Relaxed structures: P42/nmc ZrO2(101) on P21/c Ba2Bi2O5(100)

2 cells of ZrO2(101) on 1 of Ba2Bi2O5(100), with [10-1] along [001]; the film is strained by +4.9% and −4.0% in the plane and +0.0% along its normal. The learned potential PET-MAD placed the film on the substrate, for up to three pairs of terminations. DFT then relaxed up to 6 Å on each side of the interface, with the rest of the substrate held and the rest of the film rigid, and the same atoms of each slab alone.

The strained slab of P42/nmc ZrO2(101) alone (56 O and 28 Zr atoms), relaxed in r2SCAN+rVV10:
84
Lattice="6.07 0 0 0 7.5427 0 0 0 33.6" pbc="T T F"
O 1.834 1.871 7.054
O 1.83 5.647 7.059
O 5.221 3.294 7.346
O 5.223 7.066 7.351
Zr 0.088 1.393 7.949
Zr 0.083 5.161 7.946
Zr 3.168 3.112 8.047
Zr 3.168 6.886 8.048
O 3.907 1.327 8.621
O 3.906 5.097 8.62
O 1.343 3.667 8.89
O 1.348 7.449 8.895
O 6.03 1.728 9.982
O 6.033 5.498 9.978
O 3.435 3.234 10.293
O 3.436 7.005 10.293
Zr 4.228 1.319 10.889
Zr 1.269 3.266 10.901
Zr 4.229 5.091 10.889
Zr 1.269 7.038 10.902
O 2.053 1.423 11.49
O 2.054 5.194 11.489
O 5.503 3.507 11.774
O 5.503 7.275 11.773
O 4.201 1.501 12.964
O 4.201 5.272 12.964
O 1.559 3.38 13.251
O 1.559 7.152 13.251
Zr 5.44 3.384 13.831
Zr 5.44 7.155 13.831
Zr 2.345 1.497 13.857
Zr 2.345 5.268 13.857
O 0.147 1.5 14.445
O 0.147 5.271 14.445
O 3.581 3.379 14.723
O 3.581 7.151 14.723
O 2.238 1.501 15.922
O 2.238 5.272 15.922
O 5.666 3.38 16.209
O 5.666 7.152 16.209
Zr 0.381 1.497 16.815
Zr 3.477 3.384 16.789
Zr 0.381 5.268 16.815
Zr 3.477 7.155 16.789
O 4.254 1.5 17.403
O 4.254 5.271 17.403
O 1.618 3.379 17.681
O 1.618 7.151 17.681
O 0.275 1.501 18.88
O 0.275 5.272 18.88
O 3.703 3.38 19.167
O 3.703 7.152 19.167
Zr 1.514 3.384 19.747
Zr 1.514 7.155 19.747
Zr 4.489 1.497 19.773
Zr 4.489 5.268 19.773
O 2.291 1.5 20.361
O 2.291 5.271 20.361
O 5.725 3.379 20.639
O 5.725 7.151 20.639
O 4.411 1.359 21.823
O 4.411 5.13 21.823
O 1.803 3.463 22.116
O 1.803 7.235 22.116
Zr 2.586 1.628 22.705
Zr 5.699 3.574 22.716
Zr 2.586 5.399 22.705
Zr 5.699 7.345 22.716
O 0.416 1.653 23.305
O 0.416 5.424 23.305
O 3.902 3.144 23.631
O 3.902 6.915 23.631
O 2.504 1.206 24.714
O 2.504 4.977 24.714
O 6.023 3.556 24.982
O 6.023 7.328 24.982
Zr 0.689 1.776 25.558
Zr 0.689 5.547 25.558
Zr 3.769 3.487 25.661
Zr 3.769 7.258 25.661
O 4.704 1.588 26.264
O 4.704 5.36 26.264
O 2.019 3.008 26.562
O 2.019 6.78 26.562
